Relaxed surfaces of AcCuSn (P63/mmc)

Miller indices refer to the conventional cell with roughly a = 4.6 Å, c = 8.8 Å. A slab's termination, or an adsorbate's site, needn't be the most stable one. Unless it was free, the lattice is the bulk crystal's, which may come from another functional.

A (10-12) slab (6 Ac, 6 Cu and 6 Sn atoms), relaxed in RPBE:
18
Lattice="4.7064 0 0 0 12.0454 0 0 0 22.8017" pbc="T T F"
Sn 0 6.746 7.97
Cu 2.353 0.775 8.315
Ac 2.353 9.189 8.349
Ac 0 3.293 8.621
Sn 0 11.808 8.716
Cu 2.353 5.83 8.967
Cu 0 9.998 10.77
Sn 2.353 3.944 10.976
Ac 2.353 0.506 11.401
Ac 0 6.529 11.401
Sn 2.353 9.113 11.826
Cu 0 3.059 12.031
Cu 2.353 7.227 13.835
Sn 0 1.25 14.085
Ac 0 9.764 14.181
Cu 2.353 0.237 14.487
Ac 2.353 3.868 14.453
Sn 0 6.312 14.832

A (10-12) slab with C added as an adsorbate (12 Ac, 1 C, 12 Cu and 12 Sn atoms), relaxed in RPBE with the first 20 atoms held:
37
Lattice="9.4129 0 0 0 12.0454 0 0 0 22.8017" pbc="T T F"
Sn 0 6.746 6.72
Sn 4.706 6.746 6.72
Cu 2.353 0.775 7.065
Cu 7.06 0.775 7.065
Ac 2.353 9.189 7.099
Ac 7.06 9.189 7.099
Ac 0 3.293 7.371
Ac 4.706 3.293 7.371
Sn 0 11.808 7.466
Sn 4.706 11.808 7.466
Cu 2.353 5.83 7.717
Cu 7.06 5.83 7.717
Cu 0 9.998 9.52
Cu 4.706 9.998 9.52
Sn 2.353 3.944 9.726
Sn 7.06 3.944 9.726
Ac 2.353 0.506 10.151
Ac 7.06 0.506 10.151
Ac 0 6.529 10.151
Ac 4.706 6.529 10.151
Sn 7.06 9.082 10.519
Sn 2.353 9.1 10.555
Cu 4.709 3.08 10.802
Cu 9.41 3.08 10.802
Cu 7.06 7.19 12.556
C 2.353 9.847 12.733
Sn 0.097 1.281 12.859
Sn 4.609 1.281 12.859
Cu 2.353 7.648 12.893
Ac 4.847 9.798 13.099
Ac 9.272 9.798 13.099
Cu 2.353 11.842 13.07
Ac 2.353 3.907 13.175
Ac 7.06 3.908 13.199
Cu 7.06 0.501 13.322
Sn 0.033 6.346 13.579
Sn 4.674 6.346 13.579

A (10-12) slab (12 Ac, 12 Cu and 12 Sn atoms), relaxed in RPBE with the first 20 atoms held:
36
Lattice="9.4129 0 0 0 12.0454 0 0 0 22.8017" pbc="T T F"
Sn 0 6.746 6.72
Sn 4.706 6.746 6.72
Cu 2.353 0.775 7.065
Cu 7.06 0.775 7.065
Ac 2.353 9.189 7.099
Ac 7.06 9.189 7.099
Ac 0 3.293 7.371
Ac 4.706 3.293 7.371
Sn 0 11.808 7.466
Sn 4.706 11.808 7.466
Cu 2.353 5.83 7.717
Cu 7.06 5.83 7.717
Cu 0 9.998 9.52
Cu 4.706 9.998 9.52
Sn 2.353 3.944 9.726
Sn 7.06 3.944 9.726
Ac 2.353 0.506 10.151
Ac 7.06 0.506 10.151
Ac 0 6.529 10.151
Ac 4.706 6.529 10.151
Sn 2.353 9.117 10.579
Sn 7.06 9.118 10.581
Cu 0.003 3.064 10.787
Cu 4.704 3.064 10.787
Cu 2.353 7.239 12.577
Cu 7.06 7.235 12.58
Sn 0.002 1.255 12.834
Sn 4.704 1.255 12.834
Ac 0 9.775 12.932
Ac 4.706 9.775 12.932
Cu 2.353 0.244 13.238
Cu 7.06 0.257 13.24
Ac 2.353 3.883 13.202
Ac 7.06 3.882 13.201
Sn 0 6.322 13.587
Sn 4.706 6.322 13.587
